Relaxed structures from a DFT study of a single Al adatom on two layers of pseudomorphic Al on Ru(0001)

They can include metastable forms and reference structures, such as a clean host or a free molecule. Learned potentials proposed many of the starting structures, and made any amorphous part.

A clean slab (Al32Ru48), relaxed in r2SCAN+rVV10 with the first 32 atoms held:
80
Lattice="10.7864 0 0 5.3932 9.3413 0 0 0 24" pbc="T T F"
Ru 0 0 2
Ru 2.697 0 2
Ru 5.393 0 2
Ru 8.09 0 2
Ru 1.348 2.335 2
Ru 4.045 2.335 2
Ru 6.742 2.335 2
Ru 9.438 2.335 2
Ru 2.697 4.671 2
Ru 5.393 4.671 2
Ru 8.09 4.671 2
Ru 10.786 4.671 2
Ru 4.045 7.006 2
Ru 6.742 7.006 2
Ru 9.438 7.006 2
Ru 12.135 7.006 2
Ru 2.697 1.557 4.127
Ru 5.393 1.557 4.127
Ru 8.09 1.557 4.127
Ru 10.786 1.557 4.127
Ru 4.045 3.892 4.127
Ru 6.742 3.892 4.127
Ru 9.438 3.892 4.127
Ru 12.135 3.892 4.127
Ru 5.393 6.228 4.127
Ru 8.09 6.228 4.127
Ru 10.786 6.228 4.127
Ru 13.483 6.228 4.127
Ru 6.742 8.563 4.127
Ru 9.438 8.563 4.127
Ru 12.135 8.563 4.127
Ru 14.831 8.563 4.127
Ru 0 0 6.233
Ru 2.697 0 6.233
Ru 5.393 0 6.233
Ru 8.09 0 6.233
Ru 1.348 2.335 6.233
Ru 4.045 2.335 6.233
Ru 6.742 2.335 6.233
Ru 9.438 2.335 6.233
Ru 2.697 4.671 6.233
Ru 5.393 4.671 6.233
Ru 8.09 4.671 6.233
Ru 10.786 4.671 6.233
Ru 4.045 7.006 6.233
Ru 6.742 7.006 6.233
Ru 9.438 7.006 6.233
Ru 12.135 7.006 6.233
Al 2.697 1.557 8.318
Al 5.393 1.557 8.318
Al 8.09 1.557 8.318
Al 10.786 1.557 8.318
Al 4.045 3.892 8.318
Al 6.742 3.892 8.318
Al 9.438 3.892 8.318
Al 12.135 3.892 8.318
Al 5.393 6.228 8.318
Al 8.09 6.228 8.318
Al 10.786 6.228 8.318
Al 13.483 6.228 8.318
Al 6.742 8.563 8.318
Al 9.438 8.563 8.318
Al 12.135 8.563 8.318
Al 14.831 8.563 8.318
Al 0 0 10.712
Al 2.697 0 10.712
Al 5.393 0 10.712
Al 8.09 0 10.712
Al 1.348 2.335 10.712
Al 4.045 2.335 10.712
Al 6.742 2.335 10.712
Al 9.438 2.335 10.712
Al 2.697 4.671 10.712
Al 5.393 4.671 10.712
Al 8.09 4.671 10.712
Al 10.786 4.671 10.712
Al 4.045 7.006 10.712
Al 6.742 7.006 10.712
Al 9.438 7.006 10.712
Al 12.135 7.006 10.712

A clean slab (Al32Ru48), relaxed in PBEsol with the first 32 atoms held:
80
Lattice="10.7644 0 0 5.3822 9.3222 0 0 0 23.951" pbc="T T F"
Ru 0 0 1.996
Ru 2.691 0 1.996
Ru 5.382 0 1.996
Ru 8.073 0 1.996
Ru 1.345 2.33 1.996
Ru 4.037 2.33 1.996
Ru 6.728 2.33 1.996
Ru 9.419 2.33 1.996
Ru 2.691 4.661 1.996
Ru 5.382 4.661 1.996
Ru 8.073 4.661 1.996
Ru 10.764 4.661 1.996
Ru 4.037 6.992 1.996
Ru 6.728 6.992 1.996
Ru 9.419 6.992 1.996
Ru 12.11 6.992 1.996
Ru 2.691 1.554 4.118
Ru 5.382 1.554 4.118
Ru 8.073 1.554 4.118
Ru 10.764 1.554 4.118
Ru 4.037 3.884 4.118
Ru 6.728 3.884 4.118
Ru 9.419 3.884 4.118
Ru 12.11 3.884 4.118
Ru 5.382 6.215 4.118
Ru 8.073 6.215 4.118
Ru 10.764 6.215 4.118
Ru 13.456 6.215 4.118
Ru 6.728 8.545 4.118
Ru 9.419 8.545 4.118
Ru 12.11 8.545 4.118
Ru 14.801 8.545 4.118
Ru 0 0 6.219
Ru 2.691 0 6.219
Ru 5.382 0 6.219
Ru 8.073 0 6.219
Ru 1.345 2.33 6.219
Ru 4.037 2.33 6.219
Ru 6.728 2.33 6.219
Ru 9.419 2.33 6.219
Ru 2.691 4.661 6.219
Ru 5.382 4.661 6.219
Ru 8.073 4.661 6.219
Ru 10.764 4.661 6.219
Ru 4.037 6.992 6.219
Ru 6.728 6.992 6.219
Ru 9.419 6.992 6.219
Ru 12.11 6.992 6.219
Al 2.691 1.554 8.31
Al 5.382 1.554 8.31
Al 8.073 1.554 8.31
Al 10.764 1.554 8.31
Al 4.037 3.884 8.31
Al 6.728 3.884 8.31
Al 9.419 3.884 8.31
Al 12.11 3.884 8.31
Al 5.382 6.215 8.31
Al 8.073 6.215 8.31
Al 10.764 6.215 8.31
Al 13.456 6.215 8.31
Al 6.728 8.545 8.31
Al 9.419 8.545 8.31
Al 12.11 8.545 8.31
Al 14.801 8.545 8.31
Al 0 0 10.721
Al 2.691 0 10.721
Al 5.382 0 10.721
Al 8.073 0 10.721
Al 1.345 2.33 10.721
Al 4.037 2.33 10.721
Al 6.728 2.33 10.721
Al 9.419 2.33 10.721
Al 2.691 4.661 10.721
Al 5.382 4.661 10.721
Al 8.073 4.661 10.721
Al 10.764 4.661 10.721
Al 4.037 6.992 10.721
Al 6.728 6.992 10.721
Al 9.419 6.992 10.721
Al 12.11 6.992 10.721

A clean slab (Al32Ru48), relaxed in RPBE with the first 32 atoms held:
80
Lattice="10.9376 0 0 5.4688 9.4723 0 0 0 24.3365" pbc="T T F"
Ru 0 0 2.028
Ru 2.734 0 2.028
Ru 5.469 0 2.028
Ru 8.203 0 2.028
Ru 1.367 2.368 2.028
Ru 4.102 2.368 2.028
Ru 6.836 2.368 2.028
Ru 9.57 2.368 2.028
Ru 2.734 4.736 2.028
Ru 5.469 4.736 2.028
Ru 8.203 4.736 2.028
Ru 10.938 4.736 2.028
Ru 4.102 7.104 2.028
Ru 6.836 7.104 2.028
Ru 9.57 7.104 2.028
Ru 12.305 7.104 2.028
Ru 2.734 1.579 4.184
Ru 5.469 1.579 4.184
Ru 8.203 1.579 4.184
Ru 10.938 1.579 4.184
Ru 4.102 3.947 4.184
Ru 6.836 3.947 4.184
Ru 9.57 3.947 4.184
Ru 12.305 3.947 4.184
Ru 5.469 6.315 4.184
Ru 8.203 6.315 4.184
Ru 10.938 6.315 4.184
Ru 13.672 6.315 4.184
Ru 6.836 8.683 4.184
Ru 9.57 8.683 4.184
Ru 12.305 8.683 4.184
Ru 15.039 8.683 4.184
Ru 0 0 6.318
Ru 2.734 0 6.318
Ru 5.469 0 6.318
Ru 8.203 0 6.318
Ru 1.367 2.368 6.318
Ru 4.102 2.368 6.318
Ru 6.836 2.368 6.318
Ru 9.57 2.368 6.318
Ru 2.734 4.736 6.318
Ru 5.469 4.736 6.318
Ru 8.203 4.736 6.318
Ru 10.938 4.736 6.318
Ru 4.102 7.104 6.318
Ru 6.836 7.104 6.318
Ru 9.57 7.104 6.318
Ru 12.305 7.104 6.318
Al 2.734 1.579 8.433
Al 5.469 1.579 8.433
Al 8.203 1.579 8.433
Al 10.938 1.579 8.433
Al 4.102 3.947 8.433
Al 6.836 3.947 8.433
Al 9.57 3.947 8.433
Al 12.305 3.947 8.433
Al 5.469 6.315 8.433
Al 8.203 6.315 8.433
Al 10.938 6.315 8.433
Al 13.672 6.315 8.433
Al 6.836 8.683 8.433
Al 9.57 8.683 8.433
Al 12.305 8.683 8.433
Al 15.039 8.683 8.433
Al 0 0 10.872
Al 2.734 0 10.872
Al 5.469 0 10.872
Al 8.203 0 10.872
Al 1.367 2.368 10.872
Al 4.102 2.368 10.872
Al 6.836 2.368 10.872
Al 9.57 2.368 10.872
Al 2.734 4.736 10.872
Al 5.469 4.736 10.872
Al 8.203 4.736 10.872
Al 10.938 4.736 10.872
Al 4.102 7.104 10.872
Al 6.836 7.104 10.872
Al 9.57 7.104 10.872
Al 12.305 7.104 10.872
